Relaxed surfaces of MgZn2O3 (P3m1)

Miller indices refer to the conventional cell with roughly a = 3.2 Å, c = 15.5 Å. A slab's termination, or an adsorbate's site, needn't be the most stable one. Unless it was free, the lattice is the bulk crystal's, which may come from another functional.

A (10-10) slab (8 Mg, 24 O and 16 Zn atoms), relaxed in r2SCAN with the first 24 atoms held:
48
Lattice="3.2511 0 0 0 15.4835 0 0 0 23.7051" pbc="T T F"
O 0 1.96 9.976
Zn 0 5.159 9.976
O 0 7.143 9.976
Zn 0 10.335 9.976
O 0 12.322 9.976
Mg 0 15.467 9.976
Mg 1.626 2.556 10.914
O 1.626 4.538 10.914
Zn 1.626 7.746 10.914
O 1.626 9.732 10.914
Zn 1.626 12.927 10.914
O 1.626 14.908 10.914
O 1.626 1.96 12.791
Zn 1.626 5.159 12.791
O 1.626 7.143 12.791
Zn 1.626 10.335 12.791
O 1.626 12.322 12.791
Mg 1.626 15.467 12.791
Mg 0 2.556 13.73
O 0 4.538 13.73
Zn 0 7.746 13.73
O 0 9.732 13.73
Zn 0 12.927 13.73
O 0 14.908 13.73
O 1.626 1.892 7.236
O 1.626 7.147 7.204
O 1.626 12.361 7.156
Mg 1.626 0.042 7.306
Zn 1.626 10.53 7.447
Zn 1.626 5.317 7.482
Mg 0 2.517 8.018
Zn 0 7.734 8.02
Zn 0 12.91 8.038
O 0 4.504 8.077
O 0 9.729 8.064
O 0 14.874 8.078
O 0 1.954 15.633
O 0 7.103 15.625
O 0 12.301 15.638
Zn 0 5.107 15.697
Zn 0 10.311 15.689
Mg 0 15.476 15.659
Zn 1.626 7.898 16.235
Zn 1.626 13.094 16.272
Mg 1.626 2.651 16.368
O 1.626 4.51 16.509
O 1.626 9.729 16.511
O 1.626 14.922 16.5

A (11-20) slab (14 Mg, 42 O and 28 Zn atoms), relaxed in r2SCAN:
84
Lattice="5.6311 0 0 0 15.4835 0 0 0 24.0733" pbc="T T F"
O 4.671 12.336 7.149
Mg 4.766 0.026 7.224
O 4.696 1.897 7.186
O 0.965 4.471 7.18
O 4.664 7.089 7.177
O 0.958 9.711 7.171
O 0.937 14.897 7.158
Mg 0.817 2.592 7.272
Zn 4.925 5.253 7.434
Zn 0.714 7.873 7.413
Zn 4.902 10.495 7.406
Zn 0.765 13.06 7.398
Mg 3.744 2.542 8.74
Zn 1.903 5.13 8.736
Zn 3.718 7.727 8.74
Zn 1.911 10.312 8.748
Mg 1.887 15.473 8.747
O 1.87 1.949 8.775
O 3.765 4.517 8.804
O 1.858 7.122 8.79
O 3.777 9.719 8.782
O 1.869 12.296 8.788
Zn 3.73 12.917 8.756
O 3.755 14.888 8.762
O 4.681 1.951 10.402
Mg 0.931 2.551 10.411
O 0.948 4.533 10.406
Zn 4.703 5.151 10.436
O 4.676 7.139 10.403
Zn 0.925 7.728 10.431
O 0.955 9.721 10.404
Zn 4.709 10.32 10.431
O 4.686 12.31 10.403
Zn 0.933 12.92 10.43
O 0.949 14.896 10.397
Mg 4.694 15.463 10.401
O 1.869 1.948 12.037
Mg 3.75 2.542 12.037
O 3.753 4.523 12.037
Zn 1.875 5.139 12.037
O 1.874 7.128 12.037
Zn 3.75 7.727 12.037
O 3.758 9.719 12.037
Zn 1.881 10.317 12.037
O 1.882 12.307 12.037
Zn 3.76 12.919 12.037
O 3.761 14.897 12.037
Mg 1.878 15.459 12.037
Zn 4.703 5.151 13.637
Zn 0.925 7.728 13.642
Zn 4.709 10.32 13.642
Zn 0.933 12.92 13.643
O 4.681 1.951 13.671
Mg 0.931 2.551 13.662
O 0.948 4.533 13.667
O 4.676 7.139 13.67
O 0.955 9.721 13.669
O 4.686 12.31 13.671
O 0.949 14.896 13.676
Mg 4.694 15.463 13.673
O 1.87 1.949 15.299
Mg 3.744 2.542 15.334
O 3.765 4.517 15.269
Zn 1.903 5.13 15.337
O 1.858 7.122 15.284
Zn 3.718 7.727 15.333
O 3.777 9.719 15.291
Zn 1.911 10.312 15.325
O 1.869 12.296 15.285
Zn 3.73 12.917 15.317
O 3.755 14.888 15.311
Mg 1.887 15.473 15.326
Zn 4.925 5.253 16.64
Zn 0.714 7.873 16.66
Zn 4.902 10.495 16.668
Zn 0.765 13.06 16.676
Mg 4.766 0.026 16.849
Mg 0.817 2.592 16.801
O 4.696 1.897 16.887
O 0.965 4.471 16.894
O 4.664 7.089 16.896
O 0.958 9.711 16.902
O 4.671 12.336 16.925
O 0.937 14.897 16.915

A (11-21) slab (14 Mg, 42 O and 28 Zn atoms), relaxed in r2SCAN with the first 32 atoms held:
84
Lattice="5.6311 0 0 2.8155 15.5686 0 0 0 25.4292" pbc="T T F"
O 3.754 14.487 10.663
Mg 7.508 15.043 10.722
O 4.693 1.44 10.928
Mg 0.939 2.033 10.99
O 0.939 4.004 11.197
Zn 4.693 4.622 11.262
O 4.693 6.595 11.469
Zn 6.57 7.194 11.532
O 6.57 9.17 11.74
Zn 4.693 9.769 11.803
O 4.693 11.745 12.01
Zn 6.57 12.347 12.073
O 6.57 14.317 12.28
Mg 4.693 14.873 12.338
O 1.877 1.271 12.545
Mg 3.754 1.863 12.607
O 3.754 3.834 12.814
Zn 1.877 4.452 12.879
O 1.877 6.425 13.086
Zn 3.754 7.024 13.149
O 3.754 9 13.356
Zn 1.877 9.6 13.419
O 7.508 11.575 13.627
Zn 3.754 12.177 13.69
O 3.754 14.147 13.897
Mg 7.508 14.704 13.955
O 4.693 1.101 14.161
Mg 0.939 1.694 14.224
O 0.939 3.664 14.431
Zn 4.693 4.282 14.495
O 4.693 6.255 14.703
Zn 6.57 6.855 14.766
O 7.47 13.128 7.047
Zn 3.669 13.179 7.388
O 3.871 15.079 7.445
Mg 7.506 15.176 7.474
O 4.618 1.539 7.682
Mg 0.804 2.075 7.783
O 0.93 4.028 7.957
Zn 4.955 4.89 8.263
O 4.688 6.763 8.264
Zn 6.339 7.568 8.583
O 6.557 9.427 8.561
O 4.663 12.093 8.694
Zn 6.608 12.733 8.684
Zn 4.888 10.214 8.821
Mg 4.73 15.277 9.129
O 6.527 14.649 9.157
Mg 3.764 2.126 9.284
O 1.882 1.628 9.368
Zn 1.884 4.632 9.513
O 3.766 4.115 9.603
Zn 3.708 7.286 9.835
O 1.86 6.664 9.861
O 3.763 9.299 10.118
Zn 1.911 9.962 10.132
O 7.486 11.913 10.363
Zn 3.729 12.557 10.422
Zn 4.711 9.438 14.981
O 6.578 8.817 15.068
O 4.703 11.376 15.264
Zn 6.57 12.016 15.326
O 6.564 13.987 15.546
Mg 4.697 14.581 15.599
O 1.874 0.987 15.831
Mg 3.769 1.521 15.88
O 3.782 3.515 16.097
Zn 1.888 4.011 16.112
O 1.916 6.005 16.289
Zn 3.72 6.656 16.31
O 3.689 8.676 16.605
Zn 3.562 12.031 16.669
Zn 1.837 9.394 16.786
O 7.489 11.286 16.885
O 3.754 13.826 17.117
Mg 7.591 14.456 17.123
O 4.71 0.749 17.381
Mg 0.806 1.5 17.375
Zn 4.9 4.211 17.491
O 0.933 3.385 17.69
Zn 6.614 6.534 17.823
O 4.747 6.091 17.908
Zn 4.939 8.524 17.905
O 6.685 8.387 18.331

A (10-11) slab (8 Mg, 24 O and 16 Zn atoms), relaxed in r2SCAN with the first 20 atoms held:
48
Lattice="3.2511 0 0 1.6255 15.7374 0 0 0 25.8605" pbc="T T F"
O 1.626 0.753 10.846
Zn 1.626 11.879 10.962
O 1.626 13.828 11.316
Zn 1.626 3.9 11.419
O 1.626 5.852 11.774
Mg 3.251 1.172 11.876
O 3.251 3.121 12.231
Zn 1.626 8.993 12.345
O 1.626 10.948 12.7
Zn 3.251 6.278 12.805
O 3.251 8.232 13.16
Mg 1.626 14.042 13.263
O 3.251 0.25 13.617
Zn 3.251 11.375 13.732
O 3.251 13.324 14.086
Zn 3.251 3.397 14.189
O 3.251 5.349 14.544
Mg 1.626 0.668 14.647
O 1.626 2.618 15.001
Zn 3.251 8.489 15.115
O 1.626 12.747 7.155
Mg 1.626 14.816 7.733
O 3.251 1.001 8.021
Zn 3.251 12.482 7.985
O 3.251 14.389 8.656
Mg 1.626 1.44 8.912
Zn 3.251 4.338 8.966
O 3.251 6.214 9.062
O 1.626 3.464 9.443
Zn 1.626 6.694 9.911
Zn 3.251 9.548 9.859
O 3.251 11.423 9.891
O 1.626 8.682 10.363
Mg 3.251 14.583 10.516
Zn 1.626 5.778 15.505
O 3.251 10.413 15.52
O 1.626 7.746 15.941
Mg 3.251 13.578 16.085
Zn 1.626 11.119 16.288
O 3.251 15.512 16.437
O 1.626 12.875 16.815
Zn 1.626 2.868 17.015
Mg 3.251 0.356 17.268
O 1.626 4.875 17.325
O 3.251 2.167 17.741
Zn 1.626 7.829 17.892
Zn 3.251 5.475 18.095
O 3.251 7.298 18.663
